Relaxed structures: I41/amd Mo2N(100) on P6/mmm YSi2(10-10)

1 cell of Mo2N(100) on 2 of YSi2(10-10), with [010] along [1-210]; the film is strained by +0.5% and −4.4% in the plane and +0.9% along its normal. The learned potential PET-MAD placed the film on the substrate, for up to three pairs of terminations. DFT then relaxed up to 6 Å on each side of the interface, with the rest of the substrate held and the rest of the film rigid, and the same atoms of each slab alone.

The strained slab of I41/amd Mo2N(100) alone (24 Mo and 12 N atoms), relaxed in r2SCAN+rVV10:
36
Lattice="0 4.0667 0 -7.9507 0 0 0 0 25.6" pbc="T T F"
N -7.61 0.021 7.284
N -1.923 2.054 7.28
Mo -5.572 0.021 7.553
Mo -1.761 0.021 7.56
Mo -7.772 2.054 7.561
Mo -3.96 2.054 7.554
Mo -1.724 2.054 9.549
Mo -7.806 0.021 9.551
N -5.704 0.021 9.569
N -3.827 2.054 9.57
Mo -3.601 0.021 9.66
Mo -5.931 2.054 9.662
N -7.788 0.021 11.684
N -1.747 2.054 11.682
Mo -5.7 0.021 11.785
Mo -1.92 0.021 11.763
Mo -7.615 2.054 11.76
Mo -3.834 2.054 11.785
Mo -7.8 0.02 13.836
Mo -3.622 0.023 13.841
Mo -5.913 2.054 13.847
Mo -1.737 2.054 13.834
N -5.703 0.019 13.948
N -3.837 2.055 13.949
N -7.842 0.018 15.965
Mo -2.009 0.02 15.992
Mo -7.534 2.052 15.987
N -1.706 2.054 15.964
Mo -5.708 0.019 16.095
Mo -3.837 2.055 16.095
Mo -7.899 0.02 17.977
Mo -1.638 2.054 17.978
Mo -3.816 0.021 18.075
Mo -5.718 2.054 18.077
N -5.916 0.02 18.407
N -3.624 2.053 18.405
